Relaxed crystal structures

AgHg2BS4 (Pmn21), relaxed in HSE06:
{"group": "Pmn2_1", "cell": {"a": 7.848, "b": 6.609, "c": 6.432}, "sites": [["Ag", "2a", 0, 0.1457, 0], ["Hg", "4b", 0.2439, 0.3055, 0.4785], ["B", "2a", 0, 0.8117, 0.4972], ["S", "2a", 0, 0.0846, 0.6054], ["S", "2a", 0, 0.807, 0.1968], ["S", "4b", 0.2071, 0.6814, 0.5907]]}

Ag2CdSiS4 (Pmn21), relaxed in HSE06:
{"group": "Pmn2_1", "cell": {"a": 7.698, "b": 7.077, "c": 6.613}, "sites": [["Ag", "4b", 0.2426, 0.1704, 0], ["Cd", "2a", 0, 0.3628, 0.4855], ["Si", "2a", 0, 0.6741, 0.9857], ["S", "2a", 0, 0.3931, 0.8718], ["S", "2a", 0, 0.6787, 0.3077], ["S", "4b", 0.2252, 0.824, 0.8831]]}

Ag2CdSiS4 (Pc), relaxed in HSE06:
{"group": "Pn", "cell": {"a": 8.012, "b": 6.84, "c": 6.596, "beta": 90.34}, "sites": [["Cd", "2a", 0.248, 0.1838, 0], ["Ag", "2a", 0.7592, 0.1816, 0.01], ["Ag", "2a", 0.0073, 0.3534, 0.4932], ["Si", "2a", 0.0032, 0.6822, 0.9941], ["S", "2a", 0.0026, 0.3894, 0.8822], ["S", "2a", 0.0035, 0.6886, 0.3169], ["S", "2a", 0.2252, 0.8248, 0.8925], ["S", "2a", 0.7823, 0.8233, 0.8854]]}

Ag2CdSiSeS3 (Pc), relaxed in HSE06:
{"group": "Pn", "cell": {"a": 8.107, "b": 6.858, "c": 6.729, "beta": 90.5}, "sites": [["Cd", "2a", 0.244, 0.1824, 0], ["Ag", "2a", 0.7717, 0.1741, 0.0134], ["Ag", "2a", 0.0046, 0.342, 0.4931], ["Si", "2a", 0.0032, 0.6803, 0.9797], ["S", "2a", 0.0033, 0.3867, 0.8743], ["Se", "2a", 0.0084, 0.6894, 0.3179], ["S", "2a", 0.2228, 0.8258, 0.8851], ["S", "2a", 0.7835, 0.8217, 0.8779]]}

Ag2CuSbS4 (I-42m), relaxed in HSE06:
{"group": "I-42m", "cell": {"a": 5.511, "c": 11.999}, "sites": [["Ag", "4d", 0, 0.5, 0.25], ["Cu", "2a", 0, 0, 0], ["Sb", "2b", 0, 0, 0.5], ["S", "8i", 0.2487, 0.2487, 0.1117]]}

Ag2CuSbS4 (I-4), relaxed in HSE06:
{"group": "I-4", "cell": {"a": 5.793, "c": 10.866}, "sites": [["Ag", "2a", 0, 0, 0], ["Ag", "2c", 0, 0.5, 0.25], ["Cu", "2b", 0, 0, 0.5], ["Sb", "2d", 0, 0.5, 0.75], ["S", "8g", 0.2162, 0.2492, 0.6219]]}

BaHoAgS3 (C2/m), relaxed in HSE06:
{"group": "C2/m", "cell": {"a": 17.494, "b": 4.041, "c": 8.56, "beta": 103.01}, "sites": [["Ag", "4i", 0.0192, 0, 0.7105], ["Ba", "4i", 0.3646, 0, 0.9298], ["Ho", "4i", 0.3362, 0, 0.4199], ["S", "2a", 0, 0, 0], ["S", "2d", 0, 0.5, 0.5], ["S", "4i", 0.1749, 0, 0.3695], ["S", "4i", 0.1766, 0, 0.801]]}
